Relaxed structures: R-3m RbLuO2(10-14) on Pn-3m Cu2O(110)

3 cells of RbLuO2(10-14) on 3 of Cu2O(110), with [20-2-1] along [1-11]; the film is strained by +2.8% and −2.4% in the plane and +0.4% along its normal. The learned potential PET-MAD placed the film on the substrate, for up to three pairs of terminations. DFT then relaxed up to 6 Å on each side of the interface, with the rest of the substrate held and the rest of the film rigid, and the same atoms of each slab alone.

The interface (96 Cu, 24 Lu, 96 O and 24 Rb atoms), relaxed in r2SCAN+rVV10:
240
Lattice="4.2398 5.996 0 -8.4796 5.996 0 0 0 56" pbc="T T F"
Cu -2.422 3.002 6.736
Cu 1.818 3.002 6.736
Cu -2.422 8.998 6.736
O -4.191 3.002 7.389
O 0.049 3.002 7.389
O -6.235 6.001 7.418
O -1.995 6.001 7.418
O 2.245 6.001 7.418
O -4.191 8.998 7.389
Cu -0.877 1.411 7.547
Cu -5.117 7.407 7.547
Cu -0.877 7.407 7.547
Cu -5.115 4.595 7.551
Cu -0.875 4.595 7.551
Cu -5.115 10.591 7.551
Cu -7.337 6.001 8.865
Cu -3.097 6.001 8.865
Cu 1.143 6.001 8.865
Cu -3.316 2.997 9.052
Cu 0.923 2.997 9.052
Cu -3.316 8.993 9.052
Cu -1 1.518 10.408
O -2.087 3.004 10.432
Cu -5.236 4.486 10.403
Cu -0.996 4.486 10.403
O -8.429 6.001 10.365
O -4.189 6.001 10.365
O 0.05 6.001 10.365
Cu -5.24 7.514 10.408
Cu -1 7.514 10.408
O -6.327 9 10.432
O -2.087 9 10.432
Cu -5.236 10.482 10.403
Cu -3.18 2.998 11.887
Cu 1.06 2.998 11.887
Cu -7.42 5.996 11.887
Cu -3.18 5.996 11.887
Cu 1.06 5.996 11.887
Cu -3.18 8.994 11.887
Cu -1.06 1.499 13.386
O -4.24 2.998 13.386
O 0 2.998 13.386
Cu -5.3 4.497 13.386
Cu -1.06 4.497 13.386
Cu 3.18 4.497 13.386
O -6.36 5.996 13.386
O -2.12 5.996 13.386
O 2.12 5.996 13.386
Cu -5.3 7.495 13.386
Cu -1.06 7.495 13.386
O -4.24 8.994 13.386
Cu -3.18 2.998 14.885
Cu 1.06 2.998 14.885
Cu -7.42 5.996 14.885
Cu -3.18 5.996 14.885
Cu 1.06 5.996 14.885
Cu -3.18 8.994 14.885
O 0 0 16.384
Cu -1.06 1.499 16.384
O -2.12 2.998 16.384
O 2.12 2.998 16.384
Cu -5.3 4.497 16.384
Cu -1.06 4.497 16.384
Cu 3.18 4.497 16.384
O -4.24 5.996 16.384
O 0 5.996 16.384
Cu -5.3 7.495 16.384
Cu -1.06 7.495 16.384
O -2.12 8.994 16.384
Cu -3.18 2.998 17.883
Cu 1.06 2.998 17.883
Cu -7.42 5.996 17.883
Cu -3.18 5.996 17.883
Cu 1.06 5.996 17.883
Cu -3.18 8.994 17.883
Cu -1.06 1.499 19.382
O -4.24 2.998 19.382
O 0 2.998 19.382
Cu -5.3 4.497 19.382
Cu -1.06 4.497 19.382
Cu 3.18 4.497 19.382
O -6.36 5.996 19.382
O -2.12 5.996 19.382
O 2.12 5.996 19.382
Cu -5.3 7.495 19.382
Cu -1.06 7.495 19.382
O -4.24 8.994 19.382
Cu -3.18 2.998 20.881
Cu 1.06 2.998 20.881
Cu -7.42 5.996 20.881
Cu -3.18 5.996 20.881
Cu 1.06 5.996 20.881
Cu -3.18 8.994 20.881
O 0 0 22.38
Cu -1.06 1.499 22.38
O -2.12 2.998 22.38
O 2.12 2.998 22.38
Cu -5.3 4.497 22.38
Cu -1.06 4.497 22.38
Cu 3.18 4.497 22.38
O -4.24 5.996 22.38
O 0 5.996 22.38
Cu -5.3 7.495 22.38
Cu -1.06 7.495 22.38
O -2.12 8.994 22.38
Cu -3.18 2.998 23.879
Cu 1.06 2.998 23.879
Cu -7.42 5.996 23.879
Cu -3.18 5.996 23.879
Cu 1.06 5.996 23.879
Cu -3.18 8.994 23.879
O -6.218 6.02 25.243
Cu -1.106 1.455 25.324
O -0.059 2.963 25.327
Cu -5.218 4.481 25.309
Cu -5.192 7.555 25.269
Cu -5.263 10.516 25.343
O -4.163 2.983 25.432
Cu -1.073 4.49 25.353
O -2.087 6.018 25.355
O 2.06 5.961 25.408
Cu -1.01 7.502 25.393
O -4.135 9.058 25.442
Cu -7.449 6.056 26.612
Cu 0.978 3.074 26.841
Cu -3.253 6.01 26.777
Cu 0.904 5.986 26.867
Cu -3.298 2.936 27.07
Cu -3.246 8.957 27.086
Cu -5.466 7.575 27.899
Cu -5.692 4.51 28.011
O -0.115 0.13 28.05
Cu -1.263 4.367 28.062
Cu 3.081 4.612 28.094
O -4.507 5.991 28.099
Cu -1.265 1.546 28.293
O 2.076 3.113 28.285
O -0.236 5.937 28.335
Cu -1.203 7.537 28.293
O -2.379 2.947 28.68
O -2.296 8.985 28.685
Cu -3.596 4.582 29.143
Cu -7.143 6.203 29.225
Cu 1.342 5.939 29.459
Rb -3.817 7.339 30.588
Rb 1.747 3.115 30.921
O -3.79 4.298 31.039
O -6.572 6.226 30.968
Rb -1.076 5.209 31.093
Lu -3.088 2.236 31.248
O -0.933 2.213 31.207
Lu -1.789 10.038 31.194
O 1.658 5.951 31.344
Lu 3.877 6.151 31.349
O -1.096 7.971 31.488
O -3.993 9.991 31.513
O -1.773 10.091 33.348
O 3.861 6.097 33.437
O 1.076 8.093 33.382
Rb -3.302 5.016 33.632
Rb -6.056 6.982 33.568
Rb -0.439 2.973 33.711
Lu 1.625 5.93 33.716
Lu -1.18 7.939 33.663
Lu -4.008 9.905 33.676
O 2.237 3.808 33.964
O -0.563 5.792 33.959
O -3.394 7.789 33.966
O 1.644 5.952 35.9
O -1.183 7.951 35.9
O -4.009 9.949 35.9
Rb 0.129 0.778 36.176
Rb -2.698 2.777 36.176
Lu 2.245 3.779 36.175
Rb -5.524 4.776 36.176
Lu -0.582 5.777 36.175
Lu -3.408 7.776 36.175
O 0.02 3.601 36.452
O -2.806 5.6 36.452
O -5.633 7.598 36.452
O 2.209 3.753 38.407
O -0.618 5.752 38.407
O -3.444 7.75 38.407
Lu -0.017 3.578 38.683
Lu -2.843 5.577 38.683
Rb 2.107 6.574 38.683
Lu -5.67 7.576 38.683
Rb -0.72 8.572 38.683
Rb -3.546 10.571 38.683
O 0.585 1.402 38.96
O -2.241 3.401 38.96
O -5.068 5.399 38.96
O -0.053 3.553 40.915
O -2.879 5.551 40.915
O -5.706 7.55 40.915
Lu 0.548 1.379 41.19
Lu -2.278 3.378 41.19
Rb 2.672 4.375 41.191
Lu -5.105 5.377 41.19
Rb -0.155 6.373 41.191
Rb -2.981 8.372 41.191
O -1.676 1.202 41.467
O -4.503 3.2 41.467
O -7.329 5.199 41.467
O 0.512 1.354 43.422
O -2.314 3.353 43.422
O -5.141 5.351 43.422
Rb 0.41 4.175 43.698
Rb -2.416 6.173 43.698
Lu 2.526 7.175 43.697
Rb -5.243 8.172 43.698
Lu -0.3 9.174 43.697
Lu -3.127 11.172 43.697
O 3.129 4.998 43.974
O 0.302 6.997 43.974
O -2.525 8.996 43.974
O 2.529 7.164 45.936
O -0.297 9.163 45.936
O -3.124 11.162 45.936
Lu 3.143 5.032 46.24
Lu 0.316 7.031 46.24
Lu -2.511 9.03 46.24
Rb 0.953 1.936 46.265
Rb -1.874 3.934 46.265
Rb -4.7 5.933 46.265
O 0.871 4.819 46.463
O -1.956 6.818 46.463
O -4.782 8.816 46.463
O 3.1 4.973 48.457
O 0.273 6.971 48.457
O -2.553 8.97 48.457
Lu 0.807 4.722 48.576
Lu -2.02 6.72 48.576
Lu -4.846 8.719 48.576
O 1.461 2.653 48.882
O -1.366 4.652 48.882
O -4.192 6.65 48.882
Rb -1.291 1.76 49.241
Rb -4.117 3.759 49.241
Rb -6.944 5.758 49.241

The strained slab of R-3m RbLuO2(10-14) alone (24 Lu, 48 O and 24 Rb atoms), relaxed in r2SCAN+rVV10:
96
Lattice="4.2398 5.996 0 -8.4796 5.996 0 0 0 32" pbc="T T F"
Rb 1.823 3.183 6.818
Rb -1.004 5.181 6.812
Rb -3.831 7.18 6.813
O -0.947 2.265 7.108
O -3.773 4.264 7.108
O -6.6 6.263 7.108
Lu 3.952 6.195 7.418
Lu 1.125 8.194 7.418
Lu -1.701 10.192 7.418
O 1.679 5.979 7.526
O -1.147 7.978 7.526
O -3.974 9.977 7.526
O 3.887 6.104 9.498
O 1.061 8.103 9.498
O -1.766 10.101 9.498
Rb -0.425 3 9.716
Rb -3.251 4.999 9.715
Lu 1.628 5.907 9.74
Rb -6.078 6.997 9.716
Lu -1.199 7.905 9.74
Lu -4.025 9.904 9.74
O 2.25 3.788 10.021
O -0.577 5.787 10.021
O -3.403 7.785 10.021
O 1.639 5.939 11.967
O -1.187 7.938 11.967
O -4.014 9.937 11.967
Rb 0.124 0.765 12.243
Rb -2.702 2.764 12.243
Lu 2.24 3.766 12.243
Rb -5.529 4.763 12.243
Lu -0.586 5.765 12.243
Lu -3.413 7.763 12.243
O 0.016 3.588 12.52
O -2.811 5.587 12.52
O -5.637 7.585 12.52
O 2.204 3.74 14.475
O -0.622 5.739 14.475
O -3.449 7.738 14.475
Lu -0.021 3.566 14.75
Lu -2.848 5.564 14.75
Rb 2.102 6.561 14.751
Lu -5.675 7.563 14.75
Rb -0.724 8.56 14.751
Rb -3.551 10.558 14.751
O 0.581 1.389 15.027
O -2.246 3.388 15.027
O -5.072 5.386 15.027
O -0.057 3.54 16.982
O -2.884 5.539 16.982
O -5.71 7.537 16.982
Lu 0.544 1.367 17.258
Lu -2.283 3.365 17.258
Rb 2.667 4.362 17.258
Lu -5.11 5.364 17.258
Rb -0.159 6.361 17.258
Rb -2.986 8.36 17.258
O -1.681 1.189 17.535
O -4.507 3.188 17.535
O -7.334 5.186 17.535
O 0.508 1.341 19.489
O -2.319 3.34 19.489
O -5.145 5.338 19.489
Rb 0.406 4.162 19.766
Rb -2.421 6.16 19.766
Lu 2.522 7.162 19.765
Rb -5.247 8.159 19.766
Lu -0.305 9.161 19.765
Lu -3.131 11.16 19.765
O 3.124 4.986 20.042
O 0.297 6.984 20.042
O -2.529 8.983 20.042
O 2.525 7.152 22.004
O -0.302 9.15 22.004
O -3.128 11.149 22.004
Rb 0.948 1.923 22.332
Rb -1.878 3.922 22.332
Lu 3.138 5.019 22.307
Rb -4.705 5.92 22.332
Lu 0.311 7.018 22.307
Lu -2.515 9.017 22.307
O 0.867 4.806 22.531
O -1.96 6.805 22.531
O -4.787 8.804 22.531
O 3.095 4.96 24.524
O 0.269 6.958 24.524
O -2.558 8.957 24.524
Lu 0.802 4.709 24.643
Lu -2.024 6.708 24.643
Lu -4.851 8.706 24.643
O 1.456 2.64 24.949
O -1.37 4.639 24.949
O -4.197 6.638 24.949
Rb -1.295 1.748 25.309
Rb -4.122 3.746 25.309
Rb -6.948 5.745 25.309
